Relaxed structures from a DFT study of gaseous CHClI2; name: chlorodiiodomethane

They can include metastable forms and fragments. An ion may have rearranged or come apart. Learned potentials proposed many of the starting structures.

The neutral form of CHClI2 (1 C, 1 Cl, 1 H and 2 I atoms, singlet), relaxed in ωB97X-D3(BJ):
5
pbc="F F F"
C 0.144 -0.012 -0.063
H 0.939 -0.59 -0.518
Cl 0.677 1.654 0.051
I -0.211 -0.849 1.846
I -1.549 -0.204 -1.316

The cation of CHClI2 (1 C, 1 Cl, 1 H and 2 I atoms, charge +1, doublet), relaxed in ωB97X-D3(BJ):
5
pbc="F F F"
C 0.271 0.052 -0.106
H 1.017 -0.585 -0.57
Cl 0.763 1.679 0.032
I -0.436 -0.867 1.676
I -1.614 -0.279 -1.032

The anion of CHClI2 (1 C, 1 Cl, 1 H and 2 I atoms, charge -1, doublet), relaxed in ωB97X-D3(BJ):
5
pbc="F F F"
C 0.421 -0.313 0.376
H 0.015 0.311 -0.425
Cl 1.296 0.437 1.624
I -0.498 -2.1 0.768
I -1.234 1.665 -2.342
